Relaxed structures: ScNi2Ge3

Films of ScNi2Ge3 were cut with (001) or (101) faces. Each has the bulk's composition, and bare surfaces. Indices refer to the conventional cell of the ordered crystal (I4/mmm). The in-plane lattice was held at the bulk's, and all atoms relaxed.

ScNi2Ge3 (I4/mmm), relaxed in PBEsol:
{"group": "I4/mmm", "cell": {"a": 3.917, "c": 23.895}, "sites": [["Ge", "4e", 0, 0, 0.3044], ["Ge", "8g", 0, 0.5, 0.0521], ["Ni", "4d", 0, 0.5, 0.25], ["Ni", "4e", 0, 0, 0.399], ["Sc", "4e", 0, 0, 0.1543]]}

The (001) surface of ScNi2Ge3 (I4/mmm), 11.9 Å film, relaxed in r2SCAN:
12
Lattice="3.9398 0 0 0 3.9398 0 0 0 22.4455" pbc="T T F"
Ge 1.97 0 6.377
Ge 0 1.97 6.377
Ni 1.97 1.97 7.696
Sc 0 0 8.934
Ge 1.97 1.97 9.947
Ni 1.97 0 11.223
Ni 0 1.97 11.223
Ge 0 0 12.499
Sc 1.97 1.97 13.512
Ni 0 0 14.75
Ge 1.97 0 16.069
Ge 0 1.97 16.069

The (001) surface of ScNi2Ge3 (I4/mmm), 11.9 Å film, relaxed in PBEsol:
12
Lattice="3.9166 0 0 0 3.9166 0 0 0 22.4455" pbc="T T F"
Ge 1.958 0 6.373
Ge 0 1.958 6.373
Ni 1.958 1.958 7.705
Sc 0 0 8.943
Ge 1.958 1.958 9.944
Ni 1.958 0 11.223
Ni 0 1.958 11.223
Ge 0 0 12.501
Sc 1.958 1.958 13.503
Ni 0 0 14.741
Ge 1.958 0 16.073
Ge 0 1.958 16.073

The (101) surface of ScNi2Ge3 (I4/mmm), 7.7 Å film, relaxed in r2SCAN:
24
Lattice="3.9398 0 0 -1.9699 12.1241 0 0 0 20.3319" pbc="T T F"
Ge 0 1.226 6.305
Ni 1.97 2.387 6.655
Ge 1.97 4.676 6.978
Ni 0 5.568 7.698
Ge 0 10.039 7.833
Sc 1.97 7.82 7.979
Ge 1.97 0.5 8.108
Sc 0 2.908 8.669
Ni 1.97 5.381 9.298
Ge 0 6.695 9.68
Ge 1.97 10.015 9.766
Ni 0 8.909 10.029
Ni 1.97 1.305 10.303
Ge 0 0.2 10.565
Ge 1.97 3.52 10.652
Ni 0 4.834 11.034
Sc 1.97 7.307 11.663
Ge 0 9.715 12.223
Sc 0 2.395 12.353
Ge 1.97 0.176 12.499
Ni 1.97 4.646 12.634
Ge 0 5.539 13.354
Ni 0 7.828 13.677
Ge 1.97 8.989 14.027

The (101) surface of ScNi2Ge3 (I4/mmm), 7.7 Å film, relaxed in PBEsol:
24
Lattice="3.9166 0 0 -1.9583 12.1068 0 0 0 20.3319" pbc="T T F"
Ge 0 1.171 6.353
Ni 1.958 2.333 6.714
Ge 1.958 4.619 6.996
Ni 0 5.551 7.697
Ge 0 10.008 7.81
Sc 1.958 7.8 8.006
Ge 1.958 0.463 8.175
Sc 0 2.923 8.684
Ni 1.958 5.372 9.292
Ge 0 6.674 9.681
Ge 1.958 10.002 9.766
Ni 0 8.885 9.992
Ni 1.958 1.316 10.339
Ge 0 0.198 10.566
Ge 1.958 3.526 10.65
Ni 0 4.828 11.04
Sc 1.958 7.277 11.648
Ge 0 9.737 12.156
Sc 0 2.4 12.326
Ge 1.958 0.192 12.522
Ni 1.958 4.65 12.635
Ge 0 5.582 13.336
Ni 0 7.868 13.618
Ge 1.958 9.029 13.978
